Relaxed structures: Fm-3m Pt(110) on Pnma NdRhO3(100)

4 cells of Pt(110) on 1 of NdRhO3(100), with [1-10] along [001]; the film is strained by −1.3% and −4.0% in the plane and +4.7% along its normal. The learned potential PET-MAD placed the film on the substrate, for up to three pairs of terminations. DFT then relaxed up to 6 Å on each side of the interface, with the rest of the substrate held and the rest of the film rigid, and the same atoms of each slab alone.

The interface (Nd16O48Pt36Rh16), relaxed in r2SCAN+rVV10:
116
Lattice="5.3421 0 0 0 7.7688 0 0 0 50.4" pbc="T T F"
O 4.452 0.139 7.343
O 4.451 3.74 7.346
Nd 0.065 5.823 7.925
O 2.324 1.937 8.167
Rh 2.846 0.076 8.461
Rh 2.843 3.796 8.461
O 3.183 5.822 8.499
Nd 5.3 1.939 8.603
O 1.024 4.241 9.536
O 1.027 7.4 9.537
O 3.646 0.324 10.274
O 3.644 3.563 10.277
Nd 2.526 5.825 10.885
O 0.54 1.94 11.004
Rh 0.02 0.004 11.302
Rh 0.021 3.874 11.303
O 4.812 5.824 11.494
Nd 2.769 1.942 11.778
O 1.685 4.293 12.507
O 1.685 7.36 12.507
O 4.356 0.408 13.135
O 4.356 3.476 13.135
Nd 0.135 5.827 13.831
O 2.085 1.942 14.083
Rh 2.671 0 14.277
Rh 2.671 3.884 14.277
O 3.257 5.827 14.471
Nd 5.208 1.942 14.723
O 0.986 4.293 15.419
O 0.986 7.36 15.419
O 3.657 0.408 16.047
O 3.657 3.476 16.047
Nd 2.537 5.827 16.742
O 0.586 1.942 16.994
Rh 0 0 17.188
Rh 0 3.884 17.188
O 4.756 5.827 17.382
Nd 2.806 1.942 17.634
O 1.685 4.293 18.33
O 1.685 7.36 18.33
O 4.356 0.408 18.958
O 4.356 3.476 18.958
Nd 0.135 5.827 19.654
O 2.085 1.942 19.905
Rh 2.671 0 20.1
Rh 2.671 3.884 20.1
O 3.257 5.827 20.294
Nd 5.208 1.942 20.546
O 0.986 4.293 21.241
O 0.986 7.36 21.241
O 3.657 0.408 21.869
O 3.657 3.476 21.869
Nd 2.537 5.827 22.565
O 0.586 1.942 22.817
Rh 0 0 23.011
Rh 0 3.884 23.011
O 4.756 5.827 23.205
Nd 2.806 1.942 23.457
O 1.685 4.293 24.153
O 1.685 7.36 24.153
O 4.348 0.41 24.776
O 4.348 3.475 24.776
Nd 0.116 5.826 25.473
O 2.067 1.942 25.719
Rh 2.652 0.008 25.921
Rh 2.652 3.876 25.921
O 3.23 5.826 26.123
Nd 5.193 1.942 26.396
O 0.961 4.26 27.015
O 0.961 7.392 27.014
O 3.631 0.416 27.705
O 3.631 3.466 27.705
Nd 2.568 5.825 28.37
O 0.538 1.941 28.684
Rh 5.327 3.918 28.88
Rh 5.327 7.733 28.878
O 4.772 5.826 29.038
Nd 2.817 1.941 29.294
O 1.739 4.099 29.726
O 1.739 7.553 29.724
Pt 4.481 0.005 31.433
Pt 4.481 3.864 31.435
Pt 1.79 3.915 31.682
Pt 1.79 7.721 31.681
Pt 3.16 1.934 32.838
Pt 0.444 1.933 32.862
Pt 0.441 5.819 32.919
Pt 3.172 5.819 32.874
Pt 1.809 0.005 34.333
Pt 1.809 3.861 34.334
Pt 4.476 3.869 34.321
Pt 4.476 7.767 34.321
Pt 0.464 1.933 35.798
Pt 3.142 1.933 35.786
Pt 0.465 5.818 35.801
Pt 3.139 5.818 35.79
Pt 1.797 3.876 37.242
Pt 4.468 3.876 37.242
Pt 1.797 7.76 37.242
Pt 4.468 7.76 37.242
Pt 0.463 1.934 38.684
Pt 3.134 1.934 38.684
Pt 0.463 5.819 38.684
Pt 3.134 5.819 38.684
Pt 1.8 3.878 40.147
Pt 4.471 3.878 40.147
Pt 1.8 7.762 40.147
Pt 4.471 7.762 40.147
Pt 0.467 1.935 41.662
Pt 3.138 1.935 41.662
Pt 0.467 5.819 41.662
Pt 3.138 5.819 41.662
Pt 1.807 3.877 42.95
Pt 4.478 3.877 42.95
Pt 1.807 7.761 42.95
Pt 4.478 7.761 42.95

The strained slab of Fm-3m Pt(110) alone (Pt36), relaxed in r2SCAN+rVV10:
36
Lattice="5.3421 0 0 0 7.7688 0 0 0 25.6" pbc="T T F"
Pt 1.741 3.862 7.156
Pt 4.412 3.862 7.156
Pt 1.741 7.747 7.156
Pt 4.412 7.747 7.156
Pt 0.404 1.92 8.433
Pt 3.075 1.92 8.433
Pt 0.404 5.804 8.433
Pt 3.075 5.804 8.433
Pt 1.738 3.862 9.932
Pt 4.409 3.862 9.932
Pt 1.738 7.746 9.932
Pt 4.409 7.746 9.932
Pt 0.401 1.92 11.368
Pt 3.072 1.92 11.368
Pt 0.401 5.804 11.368
Pt 3.072 5.804 11.368
Pt 1.736 3.862 12.803
Pt 4.407 3.862 12.803
Pt 1.736 7.747 12.803
Pt 4.407 7.747 12.803
Pt 0.402 1.921 14.245
Pt 3.073 1.921 14.245
Pt 0.402 5.805 14.245
Pt 3.073 5.805 14.245
Pt 1.739 3.864 15.709
Pt 4.41 3.864 15.709
Pt 1.739 7.749 15.709
Pt 4.41 7.749 15.709
Pt 0.406 1.921 17.224
Pt 3.077 1.921 17.224
Pt 0.406 5.806 17.224
Pt 3.077 5.806 17.224
Pt 1.746 3.863 18.512
Pt 4.417 3.863 18.512
Pt 1.746 7.748 18.512
Pt 4.417 7.748 18.512

The interface (Nd16O48Pt36Rh16), relaxed in r2SCAN+rVV10:
116
Lattice="5.3421 0 0 0 7.7688 0 0 0 50.4" pbc="T T F"
O 4.397 0.103 7.347
O 0.737 3.733 7.317
Nd 5.318 5.808 8.006
O 2.444 1.857 8.099
O 3.002 5.692 8.466
Rh 2.789 7.741 8.493
Nd 5.215 1.9 8.574
Rh 2.333 3.689 8.567
O 0.981 7.432 9.539
O 0.996 4.467 9.778
O 3.762 3.406 10.123
O 3.641 0.295 10.291
O 0.562 1.937 11.005
Nd 2.575 5.853 10.953
Rh 0.026 0.008 11.335
Rh 0.01 3.849 11.382
O 4.814 5.814 11.552
Nd 2.803 1.961 11.776
O 1.685 4.293 12.544
O 1.685 7.36 12.544
O 4.356 0.408 13.172
O 4.356 3.476 13.172
Nd 0.135 5.827 13.867
O 2.085 1.942 14.119
Rh 2.671 0 14.313
Rh 2.671 3.884 14.313
O 3.257 5.827 14.507
Nd 5.208 1.942 14.759
O 0.986 4.293 15.455
O 0.986 7.36 15.455
O 3.657 0.408 16.083
O 3.657 3.476 16.083
Nd 2.537 5.827 16.779
O 0.586 1.942 17.031
Rh 0 0 17.225
Rh 0 3.884 17.225
O 4.756 5.827 17.419
Nd 2.806 1.942 17.671
O 1.685 4.293 18.367
O 1.685 7.36 18.367
O 4.356 0.408 18.994
O 4.356 3.476 18.994
Nd 0.135 5.827 19.69
O 2.085 1.942 19.942
Rh 2.671 0 20.136
Rh 2.671 3.884 20.136
O 3.257 5.827 20.33
Nd 5.208 1.942 20.582
O 0.986 4.293 21.278
O 0.986 7.36 21.278
O 3.657 0.408 21.906
O 3.657 3.476 21.906
Nd 2.537 5.827 22.601
O 0.586 1.942 22.853
Rh 0 0 23.048
Rh 0 3.884 23.048
O 4.756 5.827 23.242
Nd 2.806 1.942 23.494
O 1.685 4.293 24.189
O 1.685 7.36 24.189
O 4.349 0.409 24.811
O 4.365 3.474 24.812
Nd 0.113 5.809 25.552
O 2.074 1.949 25.773
Rh 2.642 0.015 25.937
Rh 2.675 3.873 25.955
O 3.21 5.831 26.109
Nd 5.196 1.934 26.448
O 0.953 7.445 27.042
O 1.036 4.249 27.134
O 3.585 0.399 27.745
O 3.686 3.43 27.666
Nd 2.522 5.874 28.357
O 4.829 5.837 28.729
O 0.449 1.966 28.796
Rh 5.339 3.953 29.047
Rh 5.251 7.746 28.961
Nd 2.725 1.928 29.252
O 1.64 7.525 29.812
O 2.785 4.272 30.026
Pt 1.324 4.099 31.318
Pt 4.172 3.87 31.398
Pt 4.287 0.139 31.497
Pt 1.579 0.096 31.746
Pt 0.193 2.145 32.897
Pt 2.864 2.092 32.909
Pt 0.187 5.89 32.936
Pt 2.887 5.881 32.895
Pt 4.217 0.099 34.333
Pt 1.546 0.123 34.377
Pt 1.544 3.994 34.382
Pt 4.204 3.995 34.367
Pt 0.2 2.043 35.822
Pt 2.88 2.041 35.819
Pt 0.203 5.944 35.824
Pt 2.878 5.927 35.827
Pt 1.534 0.102 37.272
Pt 4.205 0.102 37.272
Pt 1.534 3.986 37.272
Pt 4.205 3.986 37.272
Pt 0.199 2.045 38.714
Pt 2.87 2.045 38.714
Pt 0.199 5.929 38.714
Pt 2.87 5.929 38.714
Pt 1.536 0.104 40.178
Pt 4.208 0.104 40.178
Pt 1.536 3.988 40.178
Pt 4.208 3.988 40.178
Pt 0.204 2.046 41.693
Pt 2.875 2.046 41.693
Pt 0.204 5.93 41.693
Pt 2.875 5.93 41.693
Pt 1.544 0.103 42.981
Pt 4.215 0.103 42.981
Pt 1.544 3.987 42.981
Pt 4.215 3.987 42.981
